Relaxed structures: R-3m NaLuS2(0001) on P63/mmc MoSe2(0001)

6 cells of NaLuS2(0001) on 8 of MoSe2(0001), with [1-100] along [11-20]; the film is strained by −1.1% and −1.1% in the plane and +0.9% along its normal. The learned potential PET-MAD placed the film on the substrate, for up to three pairs of terminations. DFT then relaxed up to 6 Å on each side of the interface, with the rest of the substrate held and the rest of the film rigid, and the same atoms of each slab alone.

The strained slab of R-3m NaLuS2(0001) alone (18 Lu, 18 Na and 36 S atoms), relaxed in r2SCAN+rVV10:
72
Lattice="6.6199 0 0 0 11.466 0 0 0 32" pbc="T T F"
Na 6.307 3.379 6.495
Na 6.307 7.202 6.495
Na 6.307 11.024 6.495
S 0.825 1.468 7.894
S 4.115 3.38 7.926
S 0.825 5.29 7.894
S 4.115 7.201 7.926
S 0.825 9.113 7.894
S 4.115 11.024 7.927
Lu 5.206 1.468 9.414
Lu 1.941 3.379 9.394
Lu 5.206 5.29 9.414
Lu 1.941 7.201 9.394
Lu 5.206 9.112 9.414
Lu 1.941 11.023 9.395
S 3.008 1.468 10.898
S 6.346 3.379 10.891
S 3.008 5.29 10.898
S 6.346 7.201 10.89
S 3.008 9.112 10.898
S 6.346 11.023 10.891
Na 0.816 1.467 12.7
Na 4.125 3.378 12.7
Na 0.816 5.289 12.7
Na 4.125 7.2 12.7
Na 0.816 9.111 12.7
Na 4.125 11.022 12.7
S 5.229 1.467 14.501
S 1.919 3.378 14.501
S 5.229 5.289 14.501
S 1.919 7.2 14.501
S 5.229 9.111 14.501
S 1.919 11.022 14.501
Lu 3.023 1.467 15.997
Lu 6.333 3.378 15.997
Lu 3.023 5.289 15.997
Lu 6.333 7.2 15.997
Lu 3.023 9.111 15.997
Lu 6.333 11.022 15.997
S 0.815 1.467 17.493
S 4.125 3.378 17.493
S 0.815 5.289 17.493
S 4.125 7.2 17.493
S 0.815 9.111 17.493
S 4.125 11.022 17.493
Na 5.229 1.467 19.294
Na 1.919 3.378 19.294
Na 5.229 5.289 19.294
Na 1.919 7.2 19.294
Na 5.229 9.111 19.294
Na 1.919 11.022 19.294
S 3.035 1.467 21.073
S 6.319 3.378 21.082
S 3.035 5.289 21.073
S 6.319 7.2 21.082
S 3.035 9.111 21.073
S 6.319 11.022 21.082
Lu 0.835 1.465 22.568
Lu 4.106 3.375 22.591
Lu 0.835 5.287 22.568
Lu 4.106 7.197 22.591
Lu 0.835 9.109 22.568
Lu 4.106 11.019 22.591
S 5.223 1.466 24.105
S 1.925 3.378 24.069
S 5.223 5.288 24.105
S 1.925 7.2 24.069
S 5.223 9.11 24.105
S 1.925 11.022 24.069
Na 6.359 3.376 25.494
Na 6.359 7.199 25.494
Na 6.359 11.021 25.494
